Relaxed structures from a DFT study of interstitial H in amorphous InGaZnO4 of low density (5.24 g/cm³)

They can include metastable forms and reference structures, such as a clean host or a free molecule. Learned potentials proposed many of the starting structures, and made any amorphous part.

A periodic cell (24 Ga, 1 H, 24 In, 96 O and 24 Zn atoms, charge +1), relaxed in r2SCAN:
169
Lattice="13.4327 0 0 0 13.4327 0 0 0 13.4327" pbc="T T T"
H 4.419 9.487 0.231
Zn 6.826 3.282 0.285
O 1.816 2.859 0.377
Zn 7.23 12.566 0.42
Ga 3.539 2.127 0.568
O 4.314 5.936 0.6
O 13.213 5.096 0.916
In 9.559 6.22 0.943
O 9.835 8.262 0.885
In 1.444 9.945 0.872
O 12.78 9.512 1.01
Ga 8.4 9.316 1.241
O 3.299 10.653 1.43
In 4.216 12.664 1.411
In 6.184 6.2 1.506
O 6.972 8.187 1.529
In 13.082 7.191 1.587
Ga 1.027 3.95 1.657
Zn 3.077 6.599 1.906
O 4.266 1.382 2.067
O 1.59 7.867 2.146
O 6.511 13.175 2.115
O 6.895 2.903 2.17
O 8.104 5.643 2.221
O 11.178 6.054 2.441
Zn 11.693 4.178 2.57
O 2.19 4.957 2.618
O 8.406 10.501 2.629
Ga 5.964 1.477 2.743
O 13.201 3.021 2.659
Ga 12.516 10.045 2.775
O 5.549 10.41 2.792
O 4.753 7.25 2.928
Ga 6.03 8.667 3.022
O 0.863 10.592 3.026
O 10.112 3.31 3.167
Ga 3.767 10.565 3.254
O 12.43 8.237 3.396
In 8.106 4.009 3.508
O 3.45 12.408 3.451
O 11.268 11.05 3.577
In 6.968 11.74 3.589
Zn 1.453 8.773 3.847
Ga 10.956 7.206 3.934
O 0.049 0.154 3.975
O 9.316 7.977 3.982
Zn 1.443 12.238 4.026
Ga 0.077 1.984 4.178
Zn 2.077 4.532 4.449
In 9.567 10.059 4.357
O 5.888 1.149 4.522
O 3.373 9.285 4.478
Zn 11.888 12.638 4.548
Ga 10.295 2.229 4.643
O 1.671 2.664 4.747
O 6.936 5.25 4.682
O 6.407 8.338 4.787
O 10.341 0.39 4.934
Zn 7.836 6.973 4.912
Zn 4.344 13.248 5.025
O 8.496 2.616 5.096
In 4.511 7.455 5.115
O 8.38 11.609 5.17
O 12.039 2.599 5.258
O 5.666 11.852 5.289
O 4.054 5.426 5.448
O 11.387 6.747 5.67
O 0.994 8.754 5.661
Ga 7.023 1.8 5.814
O 2.105 11.714 5.8
O 1.14 5.496 5.893
In 13.344 7.135 6.126
Zn 5.912 4.861 6.233
O 10.29 9.56 6.253
O 12.349 11.816 6.315
Ga 7.057 11.965 6.443
Zn 2.04 1.887 6.453
Ga 9.564 0.214 6.582
O 3.717 0.732 6.575
In 2.659 9.809 6.564
O 7.704 0.336 6.747
O 8.42 6.764 6.719
O 6.002 2.941 6.84
Zn 10.051 7.721 6.867
O 3.689 7.976 7.011
O 0.469 0.98 7.058
In 2.827 5.244 7.094
Ga 11.066 10.888 7.191
In 0.699 12.309 7.189
In 12.325 2.278 7.329
O 10.135 1.838 7.417
O 3.031 3.251 7.486
Ga 4.503 2.172 7.564
O 10.055 12.342 7.807
O 5.815 5.693 8.064
O 1.113 10.205 8.131
O 7.106 11.245 8.063
O 13.074 7.513 8.218
O 3.938 11.032 8.166
Zn 3.63 13.001 8.207
O 12.919 3.922 8.526
In 7.476 7.07 8.494
O 11.538 9.975 8.748
O 2.37 6.028 8.91
O 9.487 7.923 8.886
Ga 13.22 9.213 8.921
Ga 9.194 2.195 8.973
In 4.23 7.374 8.999
Zn 5.656 10.301 8.966
O 1.761 12.746 8.966
O 4.413 1.172 9.093
Zn 8.407 12.099 9.096
In 0.134 5.785 9.229
O 6.041 8.393 9.164
Zn 6.669 4.314 9.284
O 12.187 1.523 9.37
O 7.493 2.568 9.477
Zn 10.976 13.333 9.563
In 2.46 10.789 9.716
Zn 0.355 0.422 9.784
O 9.113 0.416 9.791
Ga 10.126 9.384 9.834
Ga 11.945 3.333 10.074
O 8.156 5.601 10.101
O 12.482 12.378 10.133
O 10.113 3.237 10.182
O 3.284 8.953 10.183
O 11.745 5.449 10.326
O 9.213 10.875 10.364
O 5.157 4.141 10.453
In 9.988 6.526 10.548
Zn 2.6 5.193 10.706
O 0.179 9.484 10.715
O 6.011 11.132 10.717
In 4.433 2.271 10.866
O 2.55 3.307 11.081
O 3.991 6.6 11.146
O 0.844 6.027 11.215
O 3.235 12.065 11.238
In 7.731 1.124 11.257
O 10.576 8.381 11.283
O 5.702 0.692 11.496
Zn 8.827 4.147 11.508
Ga 5.028 12.427 11.546
O 1.036 0.855 11.563
O 12.922 3.355 11.7
In 12.706 11.157 11.722
Zn 0.537 7.888 11.803
Ga 3.502 8.251 11.878
Ga 1.144 2.623 12.031
Ga 9.255 11.329 12.156
In 5.055 5.122 12.272
Zn 6.265 10.143 12.348
Ga 1.99 12.927 12.32
In 12.439 5.325 12.37
O 8.115 2.688 12.479
O 8.471 12.962 12.504
O 10.142 5.4 12.561
O 10.937 10.882 12.713
O 2.011 8.501 12.87
O 4.846 8.987 12.935
O 0.908 11.579 12.929
O 4.816 2.993 13.014
O 12.487 7.335 13.013
Zn 11.21 8.909 13.099
O 6.913 5.213 13.19
O 8.002 10.352 13.175
O 5.468 11.92 13.308
O 3.153 0.368 13.412

A periodic cell (24 Ga, 1 H, 24 In, 96 O and 24 Zn atoms, charge +1), relaxed in HSE06:
169
Lattice="13.4327 0 0 0 13.4327 0 0 0 13.4327" pbc="T T T"
O 3.133 0.352 0.001
H 4.412 9.492 0.222
Zn 6.829 3.292 0.28
O 1.824 2.85 0.367
Zn 7.235 12.561 0.43
Ga 3.543 2.109 0.562
O 4.311 5.907 0.632
O 13.189 5.069 0.901
O 9.82 8.248 0.879
In 1.447 9.942 0.865
In 9.578 6.217 0.96
O 12.792 9.511 0.993
Ga 8.392 9.306 1.231
O 3.291 10.656 1.433
In 4.205 12.658 1.411
In 6.186 6.203 1.49
O 6.968 8.176 1.52
Ga 1 3.919 1.629
In 13.105 7.163 1.583
O 4.289 1.361 2.049
Zn 3.087 6.563 1.957
O 1.59 7.84 2.144
O 6.537 13.161 2.135
O 6.902 2.887 2.165
O 8.097 5.611 2.178
Zn 11.666 4.143 2.534
O 11.18 6.032 2.451
O 13.184 2.994 2.643
O 2.114 4.943 2.63
O 8.403 10.471 2.63
Ga 5.98 1.461 2.737
Ga 12.516 10.023 2.753
O 5.547 10.396 2.79
O 4.768 7.239 2.949
Ga 6.028 8.654 3.011
O 0.858 10.573 3.01
O 10.095 3.27 3.136
Ga 3.773 10.566 3.25
O 12.44 8.215 3.364
O 3.449 12.402 3.447
In 8.109 3.996 3.488
O 11.264 11.009 3.566
In 6.974 11.711 3.582
Zn 1.459 8.774 3.836
O 0.014 0.113 3.937
Ga 10.979 7.192 3.936
O 9.347 7.965 3.993
Zn 1.435 12.221 4.007
Ga 0.024 1.929 4.154
Zn 1.814 4.492 4.422
In 9.567 10.039 4.354
O 5.881 1.174 4.517
O 3.371 9.295 4.474
Zn 11.861 12.601 4.544
Ga 10.278 2.206 4.62
O 1.602 2.624 4.728
O 7.026 5.23 4.711
O 6.432 8.355 4.771
O 10.336 0.378 4.948
Zn 7.852 6.979 4.93
Zn 4.369 13.263 5.009
O 8.498 2.602 5.08
O 12.014 2.58 5.246
In 4.546 7.523 5.156
O 8.375 11.576 5.15
O 5.686 11.868 5.274
O 4.185 5.532 5.557
O 11.41 6.761 5.677
O 1.007 8.735 5.655
Ga 7.026 1.802 5.806
O 2.069 11.703 5.795
O 1.14 5.52 5.901
In 13.345 7.155 6.154
Zn 5.984 4.886 6.271
O 10.29 9.571 6.253
O 12.346 11.806 6.324
Zn 2.03 1.872 6.431
Ga 7.075 11.963 6.427
Ga 9.571 0.233 6.601
O 3.711 0.738 6.558
In 2.633 9.824 6.562
O 7.714 0.332 6.723
O 6.01 2.934 6.836
O 8.407 6.813 6.75
Zn 10.05 7.737 6.876
O 0.44 0.98 7.018
O 3.721 8.074 7.033
In 2.85 5.241 7.056
Ga 11.061 10.89 7.2
In 0.687 12.322 7.179
In 12.319 2.285 7.32
O 10.136 1.847 7.437
O 3.022 3.256 7.426
Ga 4.495 2.188 7.531
O 10.063 12.352 7.811
O 5.872 5.708 8.114
O 7.116 11.263 8.052
O 13.099 7.52 8.233
O 1.117 10.209 8.155
O 3.947 11.074 8.168
Zn 3.62 13.037 8.208
O 12.901 3.936 8.512
In 7.486 7.088 8.532
O 11.536 9.97 8.748
O 2.389 6.029 8.866
O 9.494 7.928 8.913
Ga 13.222 9.224 8.943
O 1.74 12.753 8.945
Ga 9.198 2.202 8.993
In 4.231 7.402 8.996
Zn 5.67 10.319 8.955
O 4.391 1.219 9.075
Zn 8.425 12.092 9.098
In 0.129 5.784 9.226
O 6.039 8.405 9.172
Zn 6.691 4.341 9.344
O 12.202 1.53 9.355
O 7.51 2.585 9.51
Zn 10.977 13.356 9.581
In 2.495 10.813 9.693
Zn 0.347 0.408 9.809
O 9.107 0.424 9.802
Ga 10.136 9.385 9.853
Ga 11.958 3.33 10.066
O 8.187 5.617 10.133
O 10.135 3.231 10.192
O 3.268 8.965 10.182
O 12.462 12.394 10.19
O 11.745 5.457 10.329
O 9.217 10.871 10.378
O 5.151 4.156 10.477
In 9.999 6.532 10.564
Zn 2.607 5.201 10.665
O 0.118 9.473 10.741
O 5.993 11.143 10.721
In 4.442 2.288 10.849
O 2.558 3.315 11.073
O 0.843 6.03 11.188
O 3.982 6.609 11.153
O 3.228 12.089 11.225
In 7.733 1.129 11.269
O 10.569 8.377 11.299
O 5.703 0.701 11.456
Zn 8.873 4.133 11.535
Ga 5.023 12.442 11.546
O 1.045 0.861 11.57
O 12.94 3.365 11.683
Zn 0.534 7.885 11.812
In 12.701 11.157 11.75
Ga 3.496 8.262 11.87
Ga 1.157 2.629 12.018
Ga 9.257 11.333 12.166
In 5.019 5.12 12.291
Zn 6.263 10.151 12.339
Ga 1.984 12.925 12.325
In 12.44 5.323 12.359
O 8.128 2.678 12.491
O 8.469 12.963 12.506
O 10.16 5.399 12.585
O 10.934 10.879 12.721
O 2.01 8.515 12.863
O 4.837 9 12.925
O 0.908 11.579 12.932
O 4.803 2.979 13.005
O 12.498 7.315 13.03
Zn 11.21 8.897 13.111
O 6.873 5.212 13.18
O 7.996 10.358 13.178
O 5.462 11.95 13.309

A periodic cell (24 Ga, 1 H, 24 In, 96 O and 24 Zn atoms, charge -1), relaxed in r2SCAN:
169
Lattice="13.4327 0 0 0 13.4327 0 0 0 13.4327" pbc="T T T"
O 3.103 0.334 0.105
O 1.755 2.88 0.339
In 8.84 6.512 0.255
O 3.889 5.901 0.429
Zn 7.208 12.479 0.466
Ga 3.465 2.094 0.608
Zn 7.588 3.77 0.584
O 12.724 4.741 0.82
In 5.594 7.034 0.84
O 12.82 9.821 0.768
In 1.543 9.89 0.879
O 9.942 8.247 1.024
Ga 8.56 9.383 1.307
Ga 0.697 3.775 1.544
O 3.316 10.687 1.522
In 4.226 12.653 1.465
O 8.874 4.981 1.607
O 7.217 8.107 1.686
Zn 2.848 6.607 1.831
In 13.131 6.808 1.824
O 4.274 1.432 2.108
O 6.495 13.166 2.137
O 6.99 2.912 2.209
O 1.509 7.945 2.168
Zn 11.403 4.094 2.295
O 1.478 5.187 2.497
O 13.015 2.781 2.573
Ga 12.486 10.108 2.58
Ga 6.003 1.519 2.709
O 8.437 10.511 2.733
O 4.676 7.502 2.758
O 5.644 10.398 2.868
O 0.827 10.623 2.983
O 10.095 3.002 3.075
O 11.748 5.826 3.09
Ga 6.176 8.665 3.093
O 12.388 8.361 3.257
Ga 3.849 10.533 3.283
In 8.279 4.058 3.426
O 11.272 11.069 3.518
O 3.503 12.393 3.509
In 7.007 11.794 3.656
Zn 1.343 8.88 3.862
O 0.064 0.068 3.981
Ga 11.074 7.232 4.032
Zn 1.49 12.189 4.018
Ga 13.409 1.888 4.124
O 9.409 7.98 4.054
Zn 1.347 4.607 4.32
In 9.639 10.075 4.411
O 5.971 1.119 4.494
O 3.346 9.319 4.53
O 1.516 2.746 4.645
O 7.172 5.293 4.616
Zn 11.905 12.578 4.558
Ga 10.287 2.132 4.651
O 10.329 0.294 4.95
O 6.431 8.299 4.851
Zn 7.949 7.02 4.982
Zn 4.404 13.271 5.019
O 8.55 2.666 5.141
In 4.482 7.553 5.076
O 12.012 2.518 5.271
O 8.397 11.608 5.258
O 5.682 11.848 5.346
O 4.279 5.545 5.434
O 0.959 8.89 5.689
Ga 7.079 1.82 5.79
O 11.434 6.953 5.839
O 2.114 11.714 5.823
O 1.146 5.653 5.878
Zn 6.062 4.919 6.159
Zn 2.052 1.949 6.312
In 13.373 7.287 6.276
O 10.284 9.632 6.334
O 12.334 11.857 6.38
O 3.697 0.755 6.522
Ga 7.054 11.981 6.515
Ga 9.567 0.127 6.601
In 2.663 9.837 6.629
O 7.712 0.352 6.772
O 6.026 2.966 6.782
O 8.477 6.811 6.797
O 0.53 0.976 6.925
In 2.914 5.299 6.94
Zn 10.074 7.811 6.988
O 3.638 7.972 7.016
In 0.717 12.333 7.189
In 12.346 2.173 7.317
O 3.055 3.301 7.318
Ga 11.09 10.915 7.292
O 10.162 1.748 7.408
Ga 4.505 2.204 7.479
O 10.035 12.323 7.905
O 5.859 5.671 8.032
O 1.118 10.195 8.207
O 3.911 11.051 8.218
O 7.051 11.308 8.153
Zn 3.579 13.019 8.198
O 13.12 7.559 8.352
O 12.978 3.849 8.46
In 7.472 7.074 8.533
O 2.367 5.975 8.808
O 11.592 10.033 8.845
Ga 9.204 2.091 8.94
O 4.378 1.2 9.006
In 4.224 7.337 8.991
O 9.471 8.05 8.984
Zn 5.627 10.292 9.036
O 1.712 12.73 8.999
O 6.011 8.392 9.09
Ga 13.251 9.243 9.097
Zn 6.687 4.289 9.238
In 0.178 5.734 9.197
Zn 8.393 12.089 9.187
O 12.23 1.422 9.35
O 7.54 2.551 9.473
In 2.449 10.759 9.802
Zn 10.967 13.299 9.758
Zn 0.31 0.295 9.919
O 9.103 0.396 9.889
O 8.227 5.569 9.949
Ga 12.007 3.29 9.998
Ga 10.214 9.444 9.976
O 10.189 3.14 10.082
O 11.763 5.422 10.199
O 3.368 8.94 10.23
O 5.243 4.031 10.457
In 10.034 6.584 10.474
O 9.187 10.865 10.464
O 12.407 12.378 10.511
Zn 2.581 5.213 10.666
In 4.367 2.211 10.81
O 6.038 11.02 10.814
O 2.494 3.322 10.922
O 0.296 9.536 10.858
O 4.027 6.48 11.07
O 0.828 6.038 11.201
O 3.291 12.132 11.195
In 7.702 1.222 11.336
Zn 8.952 4.122 11.262
O 10.919 8.361 11.26
O 5.706 0.653 11.406
O 1.123 0.874 11.577
O 12.929 3.36 11.622
Ga 5.092 12.379 11.561
Zn 0.632 7.868 11.923
Ga 3.661 8.152 11.893
Ga 1.153 2.662 11.959
In 12.703 11.077 12.074
Ga 9.204 11.391 12.235
In 4.972 4.886 12.315
O 10.122 5.441 12.307
In 12.333 5.355 12.292
Ga 2.053 12.933 12.329
O 8.065 2.909 12.41
H 8.236 7.558 12.367
Zn 6.216 10.024 12.472
O 8.426 13.038 12.56
O 5.191 8.506 12.836
O 10.812 10.836 12.826
O 4.577 2.886 12.879
O 2.179 8.462 12.896
O 1.059 11.573 12.964
O 12.675 7.259 13.231
Zn 11.291 8.781 13.191
O 7.952 10.471 13.341
O 5.435 11.89 13.334
O 6.678 5.468 13.373

A periodic cell (24 Ga, 1 H, 24 In, 96 O and 24 Zn atoms, charge -1), relaxed in HSE06:
169
Lattice="13.4327 0 0 0 13.4327 0 0 0 13.4327" pbc="T T T"
O 3.075 0.31 0.132
O 1.761 2.865 0.344
In 8.847 6.5 0.266
O 3.863 5.945 0.381
Zn 7.208 12.469 0.468
Ga 3.462 2.067 0.603
Zn 7.566 3.763 0.58
O 12.777 4.766 0.823
In 5.589 7.03 0.807
O 12.817 9.82 0.77
In 1.532 9.891 0.874
O 9.916 8.243 1.015
Ga 8.529 9.366 1.298
Ga 0.731 3.785 1.549
O 3.295 10.69 1.533
In 4.217 12.639 1.467
O 8.832 4.984 1.607
O 7.185 8.102 1.684
In 13.119 6.836 1.805
Zn 2.87 6.586 1.869
O 4.296 1.407 2.087
O 7.008 2.879 2.208
O 1.492 7.924 2.158
O 6.506 13.139 2.153
Zn 11.454 4.092 2.324
O 1.548 5.149 2.516
O 13.043 2.792 2.574
Ga 12.482 10.115 2.573
Ga 6.017 1.493 2.703
O 4.657 7.457 2.741
O 8.443 10.498 2.717
O 5.626 10.365 2.879
O 0.822 10.619 2.978
O 10.111 3.027 3.085
O 11.764 5.847 3.073
Ga 6.128 8.624 3.084
O 12.383 8.372 3.248
Ga 3.837 10.529 3.288
In 8.276 4.045 3.413
O 11.27 11.069 3.513
O 3.505 12.386 3.51
In 7.006 11.745 3.642
Zn 1.322 8.876 3.852
O 0.059 0.071 3.979
Ga 11.09 7.238 4.037
Zn 1.486 12.191 4.005
Ga 13.413 1.887 4.124
O 9.426 7.978 4.068
Zn 1.39 4.588 4.333
In 9.646 10.068 4.394
O 5.963 1.144 4.491
O 3.339 9.306 4.526
Ga 10.295 2.14 4.647
O 1.524 2.724 4.646
O 7.197 5.268 4.622
Zn 11.899 12.577 4.56
O 6.406 8.265 4.835
O 10.34 0.309 4.966
Zn 7.947 7.011 4.978
Zn 4.432 13.282 5.005
O 8.56 2.658 5.13
In 4.47 7.567 5.117
O 8.393 11.576 5.225
O 12.018 2.52 5.275
O 5.708 11.862 5.333
O 4.276 5.571 5.476
O 0.965 8.844 5.687
Ga 7.089 1.818 5.777
O 11.454 6.955 5.837
O 2.082 11.693 5.821
O 1.16 5.638 5.887
Zn 6.073 4.91 6.164
Zn 2.058 1.936 6.312
In 13.384 7.256 6.291
O 10.292 9.645 6.319
O 12.343 11.853 6.388
O 3.703 0.749 6.516
Ga 7.086 11.982 6.492
Ga 9.59 0.165 6.62
In 2.628 9.832 6.623
O 7.736 0.351 6.745
O 6.03 2.947 6.774
O 8.468 6.839 6.796
O 0.519 0.99 6.935
In 2.91 5.279 6.959
Zn 10.071 7.824 6.973
O 3.643 8.015 7.037
In 0.715 12.354 7.179
In 12.355 2.205 7.321
O 3.066 3.292 7.31
Ga 11.091 10.918 7.288
O 10.175 1.775 7.43
Ga 4.512 2.197 7.467
O 10.05 12.337 7.894
O 5.892 5.66 8.036
O 7.072 11.331 8.136
O 1.132 10.189 8.232
O 3.925 11.064 8.206
Zn 3.585 13.031 8.193
O 13.133 7.562 8.352
O 12.965 3.879 8.465
In 7.475 7.066 8.532
O 2.359 5.986 8.796
O 11.581 10.024 8.838
O 4.375 1.217 9.003
Ga 9.216 2.11 8.961
In 4.209 7.375 9.001
O 9.471 8.039 8.983
Zn 5.66 10.3 9.013
O 1.711 12.731 8.976
O 6.012 8.388 9.066
Ga 13.247 9.249 9.101
In 0.163 5.752 9.214
Zn 8.425 12.094 9.174
O 12.25 1.446 9.347
Zn 6.696 4.303 9.273
O 7.555 2.558 9.493
In 2.496 10.778 9.772
Zn 10.984 13.339 9.777
Zn 0.325 0.303 9.924
O 9.114 0.411 9.895
Ga 12.02 3.299 10.007
O 8.238 5.581 9.963
Ga 10.2 9.437 9.968
O 10.208 3.148 10.097
O 11.762 5.437 10.218
O 3.35 8.951 10.241
O 5.242 4.034 10.479
In 10.03 6.582 10.48
O 9.186 10.863 10.462
O 12.414 12.398 10.52
Zn 2.572 5.224 10.65
In 4.372 2.221 10.8
O 6.006 11.027 10.808
O 2.501 3.331 10.931
O 0.213 9.513 10.875
O 4.017 6.493 11.05
O 0.82 6.043 11.199
O 3.279 12.142 11.196
In 7.702 1.22 11.34
Zn 8.977 4.114 11.29
O 10.845 8.358 11.278
O 5.708 0.657 11.386
O 1.14 0.883 11.579
O 12.943 3.372 11.626
Ga 5.081 12.39 11.561
Zn 0.615 7.871 11.932
Ga 3.645 8.146 11.9
Ga 1.163 2.667 11.965
In 12.697 11.085 12.061
Ga 9.202 11.386 12.233
In 4.933 4.876 12.323
O 10.13 5.447 12.32
In 12.334 5.356 12.303
Ga 2.039 12.928 12.338
O 8.086 2.886 12.42
H 8.168 7.523 12.416
Zn 6.207 10.026 12.454
O 8.42 13.029 12.553
O 5.179 8.51 12.828
O 10.817 10.85 12.813
O 4.553 2.872 12.871
O 2.162 8.491 12.883
O 1.038 11.573 12.963
O 12.649 7.259 13.228
Zn 11.27 8.791 13.192
O 7.946 10.462 13.329
O 5.426 11.91 13.333
O 6.63 5.439 13.373

A periodic cell (24 Ga, 24 In, 96 O and 24 Zn atoms), relaxed in r2SCAN:
168
Lattice="13.4327 0 0 0 13.4327 0 0 0 13.4327" pbc="T T T"
O 3.151 0.392 0.051
O 1.768 2.903 0.344
Zn 7.186 12.543 0.446
O 3.982 5.858 0.474
In 8.882 6.384 0.453
Ga 3.494 2.15 0.605
Zn 7.622 3.683 0.626
O 9.76 8.22 0.74
O 12.702 4.737 0.827
O 12.827 9.827 0.751
In 5.584 7.104 0.855
In 1.563 9.894 0.881
Ga 8.498 9.427 1.262
Ga 0.682 3.768 1.545
O 3.346 10.692 1.512
In 4.201 12.682 1.454
O 8.934 4.804 1.679
O 7.25 8.083 1.704
Zn 2.861 6.578 1.827
In 13.146 6.787 1.837
O 4.246 1.448 2.119
O 6.47 13.175 2.135
O 6.954 2.908 2.24
O 1.528 7.93 2.168
Zn 11.388 4.058 2.344
O 1.468 5.189 2.493
O 13.014 2.78 2.587
Ga 12.511 10.114 2.573
Ga 5.965 1.512 2.741
O 8.477 10.533 2.69
O 4.691 7.518 2.775
O 5.684 10.37 2.854
O 0.853 10.611 2.97
O 10.106 2.925 3.123
O 11.709 5.824 3.069
Ga 6.207 8.644 3.131
O 12.362 8.356 3.204
Ga 3.889 10.532 3.271
In 8.279 3.962 3.507
O 11.297 11.07 3.511
O 3.521 12.386 3.506
In 7.016 11.798 3.634
Zn 1.388 8.873 3.858
O 0.083 0.063 3.99
Ga 11.091 7.23 4.048
O 9.419 7.974 4.01
Zn 1.507 12.184 4.014
Ga 13.425 1.883 4.135
Zn 1.371 4.608 4.327
In 9.658 10.076 4.385
O 5.967 1.102 4.521
O 3.37 9.329 4.53
O 1.534 2.747 4.643
O 7.186 5.272 4.619
Zn 11.926 12.57 4.57
Ga 10.311 2.09 4.706
O 6.454 8.27 4.882
O 10.346 0.259 5
Zn 7.981 6.994 4.975
In 4.485 7.557 5.094
Zn 4.395 13.237 5.054
O 8.561 2.616 5.2
O 8.393 11.579 5.223
O 12.035 2.506 5.297
O 5.689 11.823 5.332
O 4.272 5.547 5.431
O 0.972 8.891 5.677
Ga 7.073 1.782 5.831
O 11.461 6.973 5.845
O 2.128 11.721 5.823
O 1.158 5.652 5.888
Zn 6.05 4.904 6.14
Zn 2.067 1.954 6.31
In 13.401 7.292 6.307
O 10.297 9.644 6.311
O 12.356 11.851 6.386
O 3.706 0.752 6.547
Ga 7.068 11.937 6.497
Ga 9.579 0.129 6.649
In 2.667 9.847 6.631
O 7.718 0.31 6.795
O 6.032 2.959 6.805
O 8.514 6.792 6.786
O 0.551 0.986 6.946
In 2.924 5.303 6.956
Zn 10.086 7.834 6.977
O 3.636 7.979 7.025
In 0.732 12.344 7.189
In 12.369 2.18 7.341
O 3.061 3.305 7.326
Ga 11.106 10.913 7.287
O 10.176 1.759 7.427
Ga 4.505 2.206 7.5
O 10.058 12.317 7.935
O 5.862 5.684 8.005
O 7.087 11.253 8.13
O 1.126 10.186 8.222
O 3.914 11.07 8.219
Zn 3.574 13.043 8.233
O 13.133 7.548 8.382
O 12.972 3.856 8.502
In 7.46 7.111 8.482
O 2.395 5.974 8.837
O 11.601 10.027 8.84
O 9.457 8.095 8.947
O 4.381 1.223 9.042
Ga 9.227 2.122 8.956
In 4.217 7.349 9
Zn 5.626 10.309 9.024
O 1.703 12.735 9.011
O 6.004 8.403 9.103
Ga 13.258 9.242 9.122
Zn 6.681 4.306 9.184
In 0.203 5.725 9.232
Zn 8.366 12.108 9.186
O 12.214 1.42 9.369
O 7.562 2.598 9.476
In 2.457 10.777 9.8
Zn 10.955 13.269 9.752
Zn 0.294 0.287 9.937
O 9.093 0.416 9.883
O 8.21 5.638 9.946
Ga 12.007 3.269 10.031
Ga 10.199 9.481 9.956
O 10.183 3.178 10.121
O 11.771 5.438 10.244
O 3.359 8.951 10.236
In 10.059 6.598 10.383
O 5.292 4.073 10.475
O 9.196 10.91 10.465
O 12.396 12.372 10.538
Zn 2.611 5.227 10.716
In 4.39 2.264 10.838
O 6.025 11.092 10.782
O 2.513 3.333 10.95
O 0.262 9.524 10.895
O 4.059 6.495 11.104
Zn 8.884 4.191 11.231
O 0.844 6.036 11.234
O 3.282 12.159 11.19
In 7.717 1.251 11.33
O 10.833 8.37 11.252
O 5.72 0.708 11.433
Ga 5.075 12.445 11.54
O 1.092 0.887 11.593
O 12.93 3.377 11.646
Zn 0.645 7.868 11.942
Ga 3.672 8.175 11.89
Ga 1.156 2.673 11.97
In 12.707 11.098 12.116
Ga 9.207 11.421 12.24
In 5.096 4.941 12.323
In 12.317 5.372 12.312
O 10.012 5.571 12.305
Ga 2.053 12.963 12.333
O 8.016 2.969 12.39
Zn 6.147 10.12 12.457
O 8.441 13.076 12.571
O 5.218 8.539 12.816
O 10.798 10.833 12.849
O 4.639 2.961 12.914
O 2.201 8.443 12.92
O 1.08 11.593 12.986
Zn 11.309 8.787 13.146
O 12.66 7.266 13.244
O 6.859 5.66 13.346
O 7.913 10.494 13.294
O 5.422 11.932 13.314
